Relaxed structures: amorphous SiO2/HfO2 with an oxide layer of 75% C and 25% Sc

Each slab has the added oxide between SiO2 below and HfO2 above. Learned potentials melted, quenched and relaxed it. DFT then relaxed only its middle, for up to 12 steps.

A slab (C6Hf24O111Sc2Si24), relaxed in r2SCAN:
167
Lattice="10.5 0 0 0 10.5 0 0 0 30" pbc="T T F"
O 6.755 5.609 5.329
O 3.919 6.022 5.319
O 9.316 6.219 5.337
O 10.026 8.776 5.336
O 8.464 3.611 5.504
O 1.366 6.71 5.502
O 8.96 0.891 5.718
Si 8.218 5.173 5.903
Si 10.4 7.28 5.904
O 2.693 2.35 6.016
Si 5.292 5.45 6.003
O 5.055 3.831 6.07
O 0.951 0.298 6.183
Si 9.948 10.167 6.186
Si 8.991 2.382 6.423
Si 2.692 6.386 6.354
O 4.995 1.237 6.711
Si 4.161 2.634 6.688
O 0.071 2.704 6.695
Si 1.38 1.749 6.782
O 3.12 7.67 7.248
O 5.299 9.043 7.322
O 2.547 5.173 7.447
O 5.401 6.365 7.37
O 8.339 5.241 7.522
O 10.437 7.407 7.534
O 9.418 9.768 7.684
Si 5.199 0.071 7.837
O 8.08 2.36 7.776
Si 4.609 7.704 7.905
O 3.86 3.095 8.21
O 1.715 1.569 8.345
O 6.625 0.3 8.544
Si 9.597 8.398 8.534
O 3.906 0.121 8.815
Si 3.162 4.442 8.775
O 8.208 7.57 8.803
Si 8.342 5.941 8.962
Si 7.486 1.568 9.077
Si 2.707 0.955 9.438
O 4.512 7.683 9.541
O 4.374 5.136 9.588
O 7.149 5.274 9.815
O 1.957 4.396 9.871
O 9.667 5.743 9.911
O 8.711 1.177 10.031
O 6.417 2.413 10.001
O 10.298 8.711 9.95
O 3.193 2.124 10.434
O 1.977 10.404 10.395
Si 4.391 6.426 10.573
Si 2.073 4.893 11.42
Si 6.865 5.249 11.413
O 2.997 6.262 11.433
Si 9.73 5.876 11.535
Si 6.273 2.338 11.642
O 5.669 6.365 11.583
Si 10.104 8.838 11.566
Si 8.897 1.069 11.672
O 0.1 1.253 11.675
Si 1.358 0.304 11.829
Si 3.335 2.269 12.019
O 0.585 5.124 12.018
O 8.934 9.873 11.957
O 7.17 1.089 12.118
O 6.309 3.906 12.071
O 9.845 7.37 12.136
O 8.289 5.475 12.164
O 4.853 1.975 12.392
O 2.792 3.764 12.376
O 0.93 9.346 12.388
O 8.75 2.438 12.616
O 2.467 1.088 12.749
O 7.439 9.022 14.237
C 8.295 9.787 14.299
O 9.176 0.041 14.528
O 0.685 8.009 15.018
O 1.154 1.527 15.22
C 2.154 0.905 15.262
O 3.142 0.328 15.367
O 3.922 7.978 15.398
O 2.682 5.367 15.746
C 0.372 7.413 15.942
C 4.6 7.372 16.081
O 7.689 1.538 16.213
C 2.733 4.348 16.276
Sc 9.747 1.218 16.376
O 2.813 3.329 16.808
O 5.295 6.744 16.787
O 0.037 6.746 16.852
C 6.755 1.445 17.042
O 9.887 3.142 17.11
O 0.028 10.156 17.054
Sc 8.092 4.039 17.332
O 6.252 0.347 17.429
O 6.347 2.605 17.533
O 6.535 4.949 18.71
O 9.162 1.214 18.773
O 1.264 1.446 18.85
O 9.128 5.101 18.761
O 4.002 8.371 18.837
O 1.179 4.909 18.874
O 4.003 4.937 18.912
O 1.277 8.314 18.859
O 6.479 8.316 18.876
O 4.236 1.424 18.985
O 9.267 8.349 18.962
Hf 0.109 10.078 19.026
Hf 0.104 3.13 19.058
Hf 5.228 10.015 19.112
Hf 5.173 3.288 19.18
Hf 0.096 6.677 19.227
Hf 5.333 6.66 19.234
Hf 2.666 1.401 20.374
Hf 8.104 1.384 20.444
O 6.783 2.997 20.369
Hf 2.595 4.896 20.421
Hf 7.915 4.894 20.375
Hf 2.649 8.387 20.389
Hf 7.916 8.417 20.367
O 6.795 10.336 20.359
O 1.579 3.143 20.649
O 1.591 10.147 20.567
O 1.521 6.639 20.712
O 6.787 6.598 20.664
O 9.348 3.18 20.787
O 4.083 6.67 20.847
O 4.107 10.078 20.843
O 4.08 3.199 20.885
O 9.307 6.591 20.862
O 9.323 10.148 20.863
O 2.93 1.392 22.526
O 8.18 1.397 22.524
O 2.934 4.893 22.527
O 8.183 4.898 22.526
O 2.936 8.398 22.529
O 8.187 8.39 22.527
O 0.205 1.391 22.72
O 5.454 1.393 22.723
O 0.209 4.893 22.722
O 5.458 4.893 22.721
O 0.213 8.392 22.721
O 5.461 8.391 22.723
Hf 4.34 3.143 23.01
Hf 9.591 3.142 23.008
Hf 4.344 6.642 23.011
Hf 9.593 6.643 23.011
Hf 4.341 10.141 23.012
Hf 9.593 10.14 23.007
Hf 1.676 1.391 24.109
Hf 6.925 1.393 24.108
Hf 1.676 4.89 24.111
Hf 6.928 4.893 24.11
Hf 1.679 8.391 24.112
Hf 6.93 8.391 24.111
O 0.527 3.14 24.537
O 2.967 3.142 24.479
O 5.777 3.144 24.538
O 8.218 3.145 24.477
O 0.53 6.642 24.54
O 2.971 6.64 24.48
O 5.781 6.642 24.54
O 8.222 6.642 24.482
O 0.529 10.14 24.536
O 2.971 10.143 24.484
O 5.779 10.141 24.537
O 8.22 10.144 24.475

A slab (C6Hf24O111Sc2Si24), relaxed in r2SCAN:
167
Lattice="10.5 0 0 0 10.5 0 0 0 30" pbc="T T F"
O 10.09 9.16 5.217
O 9.346 1.275 5.301
O 10.116 6.56 5.287
O 9.196 4.045 5.433
O 2.081 8.043 5.527
Si 0.441 7.893 5.798
O 7.469 5.895 5.967
Si 9.2 10.285 5.993
Si 9.087 5.543 6.078
O 4.703 9.292 6.117
O 7.614 9.796 6.089
Si 9.341 2.633 6.222
O 5.853 1.203 6.283
O 4.55 5.86 6.274
Si 3.198 8.731 6.599
Si 6.062 10.117 6.629
O 5.995 3.833 6.744
Si 6.083 5.442 6.74
O 0.166 2.857 7.124
Si 6.465 2.39 7.226
O 8.076 2.392 7.202
O 2.293 9.936 7.193
O 0.282 7.858 7.44
O 10.027 10.475 7.398
O 1.754 5.787 7.541
Si 3.392 6.002 7.475
O 9.614 5.577 7.655
O 3.493 7.612 7.752
Si 1.002 10.329 8.093
O 6.267 6.156 8.183
O 6.15 9.936 8.245
Si 0.398 6.431 8.25
O 3.85 4.76 8.445
O 1.461 1.271 8.674
O 6.029 2.026 8.744
Si 0.568 2.601 8.666
O 1.546 3.717 9.229
Si 6.382 0.575 9.406
O 9.758 2.487 9.536
O 0.771 9.504 9.511
Si 6.909 6.375 9.642
O 8.385 7.04 9.604
Si 2.958 4.226 9.734
O 0.376 6.479 9.841
O 7.886 0.709 9.984
O 7.077 4.899 10.341
O 6.091 7.49 10.504
O 4.064 3.413 10.635
O 5.486 0.168 10.664
Si 9.01 1.639 10.671
Si 9.541 6.851 10.72
Si 0.255 9.602 11.049
O 2.525 5.118 11.094
O 10.001 0.53 11.357
O 9.823 8.294 11.405
O 8.503 2.887 11.597
Si 7.947 4.43 11.644
O 9.118 5.615 11.723
O 3.881 8.402 11.666
Si 3.889 4.557 11.835
O 4.8 5.85 11.799
Si 5.159 7.399 11.824
Si 5.189 0.737 12.144
O 1.476 9.481 12.107
O 3.58 0.518 12.291
O 5.824 2.199 12.265
Si 3.017 9.498 12.524
O 6.968 4.428 12.942
O 4.247 3.927 13.285
O 5.851 7.644 13.278
Si 5.826 3.352 13.408
O 5.873 10.412 13.372
O 3.325 9.146 14.097
Hf 5.242 9.018 14.533
O 9.006 1.925 14.595
O 6.031 2.812 14.872
O 1.291 3.426 14.864
O 0.067 8.718 15.068
C 8.492 1.123 15.246
O 3.659 1.257 15.455
C 1.583 4.337 15.51
C 2.583 0.951 15.817
O 8.015 0.281 15.905
O 1.854 5.308 16.104
C 10.393 8.25 16.108
O 1.53 0.626 16.166
O 7.821 5.144 16.175
Sc 4.906 3.168 16.446
O 5.832 9.33 16.392
O 4.772 5.139 16.517
C 7.425 5.918 16.952
O 10.181 7.748 17.149
O 3.162 3.123 17.471
O 10.277 3.822 17.513
O 2.821 7.558 17.494
O 5.996 1.828 17.67
C 9.759 2.804 17.701
O 7.068 6.725 17.719
O 9.277 1.758 17.847
Hf 3.464 5.706 17.834
Hf 6.426 10.308 17.964
O 8.095 9.492 18.875
O 1.907 4.877 18.999
O 4.711 9.73 18.983
O 7.843 3.974 19.129
O 1.131 9.593 19.113
O 4.814 4.364 19.163
Hf 2.903 8.479 19.231
Hf 2.952 3.103 19.445
Hf 6.269 2.871 19.47
Sc 10.187 8.132 19.451
O 4.016 6.797 19.635
O 1.635 1.803 19.917
O 9.674 6.291 19.906
O 6.718 0.973 20.005
O 1.462 7.332 20.235
O 4.433 1.967 20.282
O 9.643 1.12 20.744
Hf 8.235 5.141 20.678
Hf 1.049 5.429 20.732
O 6.697 6.432 20.749
Hf 4.835 0.098 20.847
Hf 0.896 0.266 20.775
Hf 8.199 10.295 20.758
Hf 5.002 5.552 20.86
O 3.015 9.634 21.146
O 9.878 9.088 21.205
O 6.386 3.903 21.302
O 9.995 4.203 21.324
O 2.898 4.343 21.258
O 6.392 9.4 21.377
O 4.691 0.049 22.935
O 1.179 0.054 22.93
O 8.191 0.053 22.932
O 1.174 5.302 22.928
O 4.69 5.299 22.929
O 8.178 5.304 22.93
O 1.18 2.778 23.121
O 4.683 2.773 23.119
O 8.18 2.777 23.123
O 1.185 8.028 23.117
O 4.688 8.025 23.122
O 8.186 8.027 23.128
Hf 2.931 3.892 23.409
Hf 6.431 3.896 23.413
Hf 9.929 3.896 23.412
Hf 2.936 9.144 23.414
Hf 6.438 9.144 23.417
Hf 9.935 9.148 23.414
Hf 1.18 1.311 24.513
Hf 4.684 1.311 24.514
Hf 8.183 1.311 24.514
Hf 1.182 6.562 24.508
Hf 4.685 6.558 24.511
Hf 8.184 6.559 24.515
O 2.933 0.019 24.881
O 6.439 0.02 24.886
O 9.936 0.02 24.888
O 2.932 2.46 24.939
O 6.429 2.462 24.943
O 9.93 2.463 24.941
O 2.932 5.269 24.873
O 6.433 5.269 24.887
O 9.929 5.27 24.883
O 2.933 7.709 24.939
O 6.433 7.71 24.944
O 9.938 7.712 24.941

A slab (C6Hf24O111Sc2Si24), relaxed in r2SCAN:
167
Lattice="10.5 0 0 0 10.5 0 0 0 30" pbc="T T F"
O 8.869 8.301 5.276
O 10.175 5.834 5.397
O 0.759 0.532 5.533
O 6.502 7.397 5.523
O 6.655 10.052 5.526
O 0.396 3.266 5.579
O 6.299 2.237 5.662
O 8.28 4 5.677
O 0.887 8.255 5.838
Si 7.415 8.677 5.92
Si 10.03 7.358 5.964
Si 9.808 4.388 6.072
O 5.803 4.938 6.075
Si 6.811 3.659 6.269
Si 0.844 1.93 6.384
Si 6.358 0.833 6.507
Si 0.954 9.727 6.519
Si 6.037 6.415 6.718
O 2.39 1.992 6.947
O 4.859 0.7 7.223
O 2.43 9.941 7.187
O 7.738 0.859 7.406
O 4.779 7.23 7.36
O 9.678 7.114 7.527
O 10.159 9.803 7.541
O 10.222 1.77 7.584
O 7.6 8.695 7.563
Si 3.263 0.778 7.657
O 9.866 4.404 7.686
O 6.827 3.411 7.865
O 7.197 6.24 7.877
Si 9.21 0.554 8.053
Si 8.287 7.394 8.295
O 2.878 5.903 8.428
O 4.265 3.652 8.684
Si 3.914 7.117 8.703
O 1.563 3.838 9.039
Si 5.82 3.377 9.101
Si 10.454 4.027 9.121
Si 2.995 4.509 9.234
O 3.123 0.939 9.273
O 3.03 8.345 9.279
O 8.934 0.294 9.628
O 5.953 1.93 9.794
O 4.891 6.72 9.944
O 8.614 7.597 9.851
O 10.043 2.698 9.958
O 9.874 5.188 10.102
O 6.346 4.468 10.156
O 0.73 8.035 10.578
O 3.288 4.826 10.811
Si 2.306 8.368 10.75
Si 2.901 0.85 10.884
Si 9.687 7.871 11.063
Si 8.671 0.214 11.235
Si 4.172 6.121 11.287
O 2.42 9.868 11.32
Si 5.875 1.572 11.374
O 1.72 1.89 11.37
Si 0.163 2.403 11.44
O 7.107 0.529 11.623
O 4.345 1.069 11.627
Si 9.513 5.079 11.695
O 3.112 7.298 11.726
O 9.112 9.23 11.741
Si 6.446 4.449 11.766
O 9.67 1.252 12.005
O 7.981 4.757 12.141
O 9.707 6.636 12.14
O 10.463 3.841 12.234
O 6.077 2.939 12.254
O 5.352 5.576 12.28
O 0.08 8.804 14.679
C 9.611 9.471 14.725
O 8.66 10.114 14.658
O 0.625 3.92 15.204
O 7.025 6.612 15.453
O 5.565 1.677 15.72
O 1.074 1.003 15.765
C 10.469 4.24 16.096
C 6.776 5.76 16.189
O 3.938 6.441 16.174
O 1.711 6.579 16.249
C 1.94 1.427 16.41
C 2.796 5.949 16.515
C 5.498 2.134 16.773
O 6.533 4.871 16.905
Sc 4.391 8.348 16.928
Sc 0.99 8.442 16.895
O 2.813 1.895 17.015
O 9.746 4.546 16.963
O 2.738 4.81 17.12
O 6.012 9.263 17.243
O 2.721 9.4 17.17
O 9.901 9.399 17.243
O 5.431 2.616 17.836
O 4.209 7.954 18.845
O 1.052 8.244 18.933
O 0.891 3.117 19.006
O 8.049 8.317 19.048
O 1.057 0.292 19.127
O 7.982 0.349 19.05
O 8.075 3.117 19.056
O 0.892 5.619 19.123
O 8.043 5.618 19.139
O 4.497 0.133 19.17
Hf 2.545 4.417 19.184
O 4.55 5.192 19.165
Hf 6.391 9.515 19.161
Hf 9.705 9.554 19.21
Hf 6.425 4.379 19.383
Hf 2.727 9.509 19.366
Hf 9.738 4.281 19.497
O 3.018 2.751 20.253
Hf 1.011 1.682 20.532
Hf 4.458 6.824 20.548
Hf 8.018 1.668 20.565
O 6.085 2.797 20.558
Hf 0.978 6.983 20.623
Hf 8.016 7.019 20.602
O 6.137 8.02 20.631
Hf 4.533 1.465 20.66
O 9.794 8.113 20.795
O 9.767 2.849 20.913
O 2.756 8.077 20.869
O 9.745 0.359 20.984
O 2.697 5.504 20.98
O 2.732 0.322 21.081
O 6.318 0.297 21.055
O 6.301 5.525 21.056
O 9.745 5.571 21.095
O 4.5 1.449 22.713
O 0.996 1.454 22.714
O 8.005 1.453 22.717
O 1 6.705 22.726
O 4.502 6.7 22.722
O 8.008 6.702 22.721
O 1.003 4.177 22.922
O 4.5 4.173 22.911
O 8.005 4.176 22.916
O 1.004 9.424 22.913
O 4.505 9.422 22.908
O 8.008 9.425 22.911
Hf 2.754 0.039 23.193
Hf 6.256 0.04 23.197
Hf 9.755 0.044 23.2
Hf 2.753 5.291 23.209
Hf 6.252 5.29 23.203
Hf 9.754 5.294 23.21
Hf 1.002 2.702 24.304
Hf 4.5 2.702 24.299
Hf 8.002 2.704 24.303
Hf 1.005 7.958 24.308
Hf 4.506 7.956 24.303
Hf 8.007 7.956 24.304
O 2.75 1.409 24.664
O 6.252 1.409 24.669
O 9.752 1.411 24.674
O 2.754 3.85 24.736
O 6.249 3.851 24.726
O 9.752 3.853 24.736
O 2.754 6.663 24.68
O 6.257 6.66 24.674
O 9.754 6.664 24.684
O 2.757 9.105 24.727
O 6.256 9.103 24.725
O 9.756 9.107 24.731

A slab (C6Hf24O111Sc2Si24), relaxed in r2SCAN:
167
Lattice="10.5 0 0 0 10.5 0 0 0 30" pbc="T T F"
O 4.819 0.511 5.29
O 5.513 8.206 5.442
O 2.461 5.691 5.454
O 10.147 10.12 5.53
O 2.208 0.648 5.618
O 3.628 3.132 5.644
O 5.112 5.533 5.631
O 7.657 6.452 5.595
O 1.726 8.403 5.557
O 7.354 10.024 5.558
O 10.402 6.494 5.824
Si 5.764 9.775 5.886
Si 3.611 1.467 5.967
Si 6.106 6.777 6.034
Si 1.202 9.896 6.037
Si 3.704 4.766 6.057
Si 1.471 6.856 6.092
Si 8.765 9.824 6.375
Si 8.962 6.721 6.566
O 8.879 8.307 6.971
O 5.441 9.821 7.493
O 8.666 0.412 7.565
O 3.866 1.414 7.567
O 6.324 6.992 7.64
O 1.096 9.805 7.641
O 8.414 3.063 7.712
O 3.632 4.993 7.678
O 1.766 6.825 7.701
O 8.94 5.704 7.846
Si 5.03 0.634 8.384
O 6.371 1.542 8.434
Si 7.987 1.631 8.361
Si 3.048 6.274 8.522
Si 8.961 4.293 8.642
O 4.09 7.516 8.72
O 0.364 1.384 9.002
O 0.04 3.918 9.003
Si 5.622 6.957 9.057
Si 0.714 10.295 9.091
O 10.171 9.083 9.388
O 4.444 0.104 9.741
O 5.312 5.536 9.835
O 8.25 1.327 9.964
Si 0.443 2.655 10.029
O 8.153 4.84 9.995
O 6.868 7.437 10.001
O 2.812 5.907 10.118
O 1.754 10.291 10.325
O 1.862 3.145 10.568
Si 7.877 6.309 10.7
O 9.247 7.135 10.919
Si 10.014 8.537 10.892
Si 4.168 5.619 11.011
Si 4.252 0.242 11.318
Si 8.918 0.947 11.408
O 10.091 2.116 11.372
O 9.387 9.886 11.547
O 0.94 8.24 11.638
O 3.528 1.605 11.72
O 3.982 4.215 11.749
Si 2.844 3.063 11.85
Si 1.865 9.569 11.798
O 5.721 0.319 11.895
O 3.489 9.427 11.903
O 4.732 6.753 12.096
O 7.255 6.105 12.195
O 7.947 0.843 12.75
Si 6.158 7.124 12.827
O 6.756 8.656 12.804
Si 6.711 10.295 13.007
O 1.371 10.446 13.025
O 10.315 5.24 13.205
O 2.14 3.099 13.276
C 10.144 6.268 13.709
Sc 2.036 1.365 14.119
O 9.977 7.296 14.232
O 4.109 0.891 14.304
O 5.993 6.796 14.449
O 6.118 10.446 14.561
C 4.88 0.186 14.993
O 0.223 1.604 15.245
C 6.862 6.866 15.452
O 7.63 2.669 15.569
O 7.777 5.97 15.552
C 8.51 3.304 15.96
O 2.163 6.047 16.117
O 4.551 10.175 16.111
O 2.048 0.997 16.282
C 0.734 1.27 16.334
O 6.781 7.76 16.339
O 9.383 3.971 16.364
C 1.852 5.208 16.842
O 0.131 1.175 17.434
Hf 8.499 6.719 17.478
O 1.518 4.338 17.551
Hf 3.52 0.547 17.744
O 9.953 7.947 17.752
O 5.022 1.682 17.902
O 9.197 5.47 18.826
O 2.545 2.06 18.948
O 7.195 6.941 18.943
O 4.281 6.795 18.983
O 1.975 9.866 18.985
O 4.505 9.814 19.073
O 7.293 2.635 19.201
O 7.073 9.804 19.267
Hf 0.747 1.15 19.444
O 1.488 6.434 19.413
Hf 0.558 8.26 19.427
Hf 6.115 1.108 19.456
Hf 5.61 8.115 19.525
Sc 0.371 4.674 19.739
O 10.133 2.699 19.834
O 10.01 10.161 19.908
O 4.262 4.524 20.524
Hf 3.223 6.264 20.578
Hf 8.216 6.201 20.691
O 9.516 7.828 20.652
O 4.552 1.227 20.82
Hf 3.306 2.878 20.772
Hf 8.335 3.051 20.791
Hf 8.332 9.605 20.809
Hf 3.205 9.811 20.804
O 1.836 4.418 21.149
O 4.354 8.131 21.115
O 1.824 1.023 21.223
O 7.458 1.049 21.23
O 7.056 4.599 21.232
O 9.58 4.766 21.19
O 7.007 8.01 21.233
O 1.799 8.314 21.169
O 3.006 2.822 22.869
O 8.259 2.822 22.887
O 3.002 6.32 22.868
O 8.254 6.326 22.886
O 3.008 9.835 22.87
O 8.263 9.832 22.887
O 0.477 2.822 23.073
O 5.733 2.824 23.079
O 0.474 6.321 23.07
O 5.729 6.326 23.073
O 0.48 9.824 23.075
O 5.734 9.827 23.078
Hf 1.594 1.074 23.355
Hf 6.848 1.075 23.372
Hf 1.59 4.572 23.352
Hf 6.844 4.575 23.369
Hf 1.589 8.073 23.351
Hf 6.844 8.075 23.37
Hf 4.254 2.823 24.46
Hf 9.511 2.82 24.47
Hf 4.252 6.323 24.457
Hf 9.508 6.32 24.469
Hf 4.256 9.827 24.458
Hf 9.513 9.822 24.47
O 2.963 1.079 24.83
O 8.217 1.074 24.848
O 2.959 4.575 24.826
O 8.213 4.573 24.843
O 2.96 8.076 24.82
O 8.214 8.075 24.843
O 0.16 1.071 24.89
O 5.403 1.074 24.892
O 0.156 4.571 24.887
O 5.399 4.577 24.887
O 0.156 8.068 24.885
O 5.399 8.074 24.888

A slab (C6Hf24O111Sc2Si24), relaxed in r2SCAN:
167
Lattice="10.5 0 0 0 10.5 0 0 0 30" pbc="T T F"
O 9.397 2.346 5.274
O 0.727 4.237 5.307
O 8.346 4.826 5.281
O 1.41 1.772 5.743
Si 9.644 3.925 5.676
O 10.32 10.194 5.765
O 6.551 6.678 5.887
O 3.377 3.662 5.951
Si 10.37 1.303 6.06
Si 1.814 3.294 6.154
O 2.364 9.515 6.268
Si 7.235 5.285 6.397
O 6.019 4.172 6.542
O 4.699 8.564 6.493
Si 0.819 9.331 6.719
O 4.219 6.012 6.812
Si 4.443 4.417 6.935
Si 5.361 7.169 6.879
O 0.429 7.787 7.048
O 9.6 4.135 7.262
Si 3.451 9.07 7.397
O 9.992 1.498 7.641
O 1.483 3.366 7.752
O 7.773 5.666 7.907
O 2.749 7.837 8.234
O 0.869 9.965 8.219
Si 0.24 4.218 8.381
Si 1.226 7.245 8.396
O 5.928 7.349 8.407
O 4.053 10.207 8.4
O 4.112 3.984 8.46
O 0.948 5.666 8.492
Si 10.428 0.563 8.895
Si 7.169 6.57 9.106
O 6.321 0.75 9.432
O 9.007 10.255 9.461
O 8.396 7.565 9.556
Si 4.715 0.417 9.659
O 3.881 1.756 9.758
O 10.241 3.746 9.795
Si 3.792 3.334 9.928
O 0.818 7.698 9.901
O 0.631 1.361 10.077
Si 7.578 0.438 10.362
O 6.646 5.826 10.41
Si 8.744 8.793 10.501
O 2.253 3.489 10.569
Si 0.731 2.867 10.755
O 5.085 3.779 10.801
O 4.567 10.05 10.99
O 7.416 9.5 11.086
O 8.297 1.565 11.152
O 1.958 9.637 11.239
Si 6.342 4.608 11.447
Si 0.979 8.363 11.386
O 9.9 8.788 11.576
O 7.788 3.926 11.666
O 10.345 2.885 12.11
Si 3.335 9.994 12.062
Si 8.691 2.709 12.293
O 3.124 0.963 12.685
O 1.394 7.539 12.686
O 5.792 5.072 12.879
O 3.652 8.784 13.048
O 3.438 6.142 13.072
O 3.563 3.519 13.189
Si 4.319 4.902 13.551
Si 2.778 7.524 13.633
Si 3.826 2 13.737
O 8.291 2.29 13.744
O 5.384 1.764 13.864
O 0.919 5.072 14.701
O 7.023 10.243 15.033
Sc 6.87 1.869 15.117
O 2.942 1.952 15.13
O 4.494 4.989 15.159
O 2.691 7.592 15.203
O 0.016 9.511 15.299
O 3.33 10.293 15.564
C 1.481 5.207 15.703
O 6.228 3.751 15.846
C 2.74 0.849 15.883
C 5.532 4.789 15.99
C 6.192 10.048 15.976
C 9.906 10.219 15.971
O 5.665 8.924 16.234
O 8.925 3.16 16.304
C 8.958 4.305 16.462
O 9.255 0.457 16.604
O 9.044 5.463 16.577
O 5.88 0.635 16.665
O 2.056 5.297 16.706
O 1.933 0.989 16.825
O 5.692 5.689 16.834
Sc 3.741 8.516 16.779
O 3.631 7.249 18.409
O 3.784 9.799 18.378
O 0.341 9.84 18.638
O 3.894 1.805 18.746
O 7.397 1.818 18.684
O 0.335 4.594 18.682
O 7.454 4.568 18.688
O 0.359 7.065 18.73
O 7.404 9.845 18.663
O 0.306 1.818 18.77
O 3.887 4.713 18.759
O 7.419 7.051 18.767
Hf 5.657 0.588 18.926
Hf 2.05 0.608 18.961
Hf 2.07 5.741 19.049
Hf 5.743 5.696 18.997
Hf 9.115 0.511 19.066
Hf 9.138 5.793 19.131
Hf 3.823 8.442 20.135
Hf 0.358 3.197 20.218
Hf 3.886 3.207 20.2
Hf 7.4 3.159 20.205
Hf 0.371 8.465 20.18
Hf 7.343 8.468 20.174
O 5.528 9.583 20.307
O 2.151 9.596 20.379
O 2.104 4.317 20.476
O 5.674 4.297 20.457
O 9.129 4.337 20.542
O 9.118 9.57 20.486
O 2.111 1.811 20.636
O 5.661 1.78 20.628
O 2.166 7.038 20.634
O 5.512 7.047 20.559
O 9.09 1.786 20.673
O 9.136 7.071 20.691
O 0.359 2.948 22.321
O 3.865 2.945 22.319
O 7.365 2.946 22.32
O 0.358 8.2 22.334
O 3.864 8.196 22.331
O 7.366 8.198 22.332
O 0.366 0.42 22.52
O 3.867 0.418 22.517
O 7.368 0.418 22.52
O 0.367 5.673 22.527
O 3.867 5.671 22.523
O 7.369 5.671 22.524
Hf 2.117 1.534 22.802
Hf 5.618 1.533 22.802
Hf 9.116 1.536 22.805
Hf 2.117 6.786 22.816
Hf 5.619 6.785 22.816
Hf 9.117 6.789 22.82
Hf 0.367 4.197 23.908
Hf 3.867 4.196 23.905
Hf 7.368 4.195 23.908
Hf 0.366 9.453 23.915
Hf 3.867 9.451 23.912
Hf 7.367 9.451 23.914
O 2.118 0.098 24.333
O 5.616 0.098 24.334
O 9.117 0.1 24.336
O 2.116 2.903 24.273
O 5.617 2.902 24.274
O 9.115 2.903 24.28
O 2.12 5.343 24.339
O 5.617 5.342 24.338
O 9.119 5.344 24.34
O 2.114 8.157 24.287
O 5.616 8.156 24.288
O 9.114 8.157 24.294
